Relaxed point defects in Mg2Si2As3P (C2)

Each is one defect in a periodic cell, named by the atoms that it adds and removes. Nearby atoms may have rearranged, and its site needn't be the most stable one. Unless it was free, the lattice is the bulk crystal's, which may come from another functional.

Cu in place of one Mg atom (As18CuMg11P6Si12, charge -1), relaxed in r2SCAN:
48
Lattice="-3.222 8.8274 -5.1347 3.222 8.8274 5.1347 5.5766 0 -10.2819" pbc="T T T"
As 3.23 7.403 -11.694
As 3.371 13.179 -11.736
Cu 1.379 8.863 -11.021
As 5.548 4.102 -10.248
Mg 3.716 5.912 -9.618
Mg 3.717 11.732 -9.587
As 1.75 10.146 -8.963
Si 5.959 2.816 -8.29
Si 6.02 8.743 -8.334
Si 5.987 14.67 -8.289
P 4.197 7.559 -7.719
P 4.169 13.446 -7.728
P 4.205 1.575 -7.574
Si 2.383 2.82 -7.095
Si 2.364 8.759 -7.146
Si 2.372 14.651 -7.074
As 0.593 7.293 -6.614
As 6.596 10.22 -6.58
As 0.59 13.161 -6.61
Mg 4.608 5.867 -5.851
Mg -1.381 8.821 -5.832
Mg 4.616 11.766 -5.849
As 2.774 10.005 -5.166
As 2.92 15.988 -5.2
As 2.775 4.11 -5.15
Mg 0.959 5.878 -4.449
Mg 6.982 8.819 -4.375
Mg 0.956 11.763 -4.44
As 4.98 7.287 -3.695
As -1.014 10.241 -3.665
As 5.015 13.168 -3.688
Si 3.248 2.824 -3.22
Si 3.19 8.741 -3.201
Si 3.234 14.665 -3.247
P 1.401 1.678 -2.57
P 1.369 7.551 -2.566
P 1.414 13.473 -2.596
Si -0.416 14.635 -1.955
Si -0.424 2.857 -1.936
Si -0.461 8.733 -1.929
As 3.767 10.246 -1.473
Mg 1.822 5.845 -0.7
Mg 1.829 11.801 -0.695
As 0.018 10.018 0.006
As 0.005 15.896 0.005
Mg 4.246 8.819 0.666
As 2.243 7.299 1.441
As 2.201 13.208 1.491

Cu in place of one Mg atom (As18CuMg11P6Si12, charge +1), relaxed in r2SCAN:
48
Lattice="-3.222 8.8274 -5.1347 3.222 8.8274 5.1347 5.5766 0 -10.2819" pbc="T T T"
As 3.379 13.208 -11.772
As 3.173 7.326 -11.728
Cu 1.36 8.838 -10.975
As 5.548 4.131 -10.278
As 5.573 10.038 -10.284
As 5.541 15.892 -10.297
Mg 3.695 11.736 -9.656
Mg 3.724 5.918 -9.575
As 1.703 10.143 -8.934
As 1.867 4.296 -8.783
Si 5.946 14.613 -8.358
Si 5.993 2.858 -8.331
Si 6.039 8.765 -8.345
P 4.218 7.574 -7.72
P 4.158 13.384 -7.741
P 4.27 1.571 -7.566
Si 2.373 8.74 -7.112
Si 2.422 14.647 -7.091
Si 2.42 2.81 -7.017
As 0.601 7.286 -6.572
As 6.623 10.231 -6.591
As 0.62 13.197 -6.558
Mg 4.641 5.901 -5.851
Mg -1.399 8.815 -5.834
Mg 4.646 11.758 -5.826
As 2.82 4.147 -5.125
As 2.801 10.01 -5.147
As 2.991 15.936 -5.133
Mg 0.985 5.883 -4.42
Mg 6.957 8.826 -4.39
Mg 0.985 11.747 -4.43
As 4.962 7.295 -3.666
As -1.018 10.25 -3.694
Si 3.251 2.897 -3.184
Si 3.168 8.749 -3.16
Si 3.314 14.612 -3.163
P 1.433 13.478 -2.613
P 1.434 1.711 -2.544
P 1.317 7.57 -2.545
Si -0.39 14.654 -1.992
Si -0.423 2.876 -1.949
Si -0.516 8.783 -1.936
As 3.788 10.249 -1.438
Mg 1.827 5.867 -0.703
Mg 1.83 11.806 -0.708
Mg 4.302 8.869 0.7
As 2.28 7.325 1.415
As 2.217 13.218 1.472

Cu in place of one Mg atom (As18CuMg11P6Si12, atomic moments summing to 0.6 μB), relaxed in r2SCAN:
48
Lattice="-3.222 8.8274 -5.1347 3.222 8.8274 5.1347 5.5766 0 -10.2819" pbc="T T T"
As 3.364 13.2 -11.759
As 3.196 7.368 -11.734
Cu 1.357 8.844 -11.005
As 5.538 4.123 -10.27
As 5.562 15.896 -10.295
Mg 3.71 5.922 -9.61
Mg 3.696 11.733 -9.632
As 1.706 10.156 -8.956
Si 5.978 2.846 -8.318
Si 6.025 8.756 -8.348
Si 5.96 14.637 -8.338
P 4.199 7.572 -7.732
P 4.157 13.414 -7.745
P 4.237 1.588 -7.576
Si 2.392 2.821 -7.066
Si 2.356 8.748 -7.145
Si 2.389 14.648 -7.1
As 0.586 7.293 -6.605
As 6.604 10.225 -6.59
As 0.599 13.183 -6.594
Mg 4.611 5.89 -5.861
Mg -1.395 8.823 -5.84
Mg 4.623 11.758 -5.849
As 2.774 10.009 -5.174
As 2.943 15.952 -5.171
As 2.783 4.135 -5.147
Mg 0.953 5.884 -4.446
Mg 6.973 8.823 -4.387
Mg 0.964 11.76 -4.443
As 4.968 7.3 -3.693
As -1.02 10.252 -3.687
As 5.045 13.147 -3.684
Si 3.229 2.868 -3.211
Si 3.167 8.744 -3.198
Si 3.264 14.632 -3.207
P 1.405 1.697 -2.565
P 1.332 7.56 -2.567
P 1.413 13.476 -2.608
Si -0.413 14.647 -1.978
Si -0.431 2.868 -1.947
Si -0.494 8.763 -1.942
As 3.771 10.246 -1.472
Mg 1.817 5.859 -0.711
Mg 1.824 11.801 -0.709
As 0 10.032 -0.005
Mg 4.266 8.85 0.672
As 2.258 7.313 1.42
As 2.199 13.207 1.473
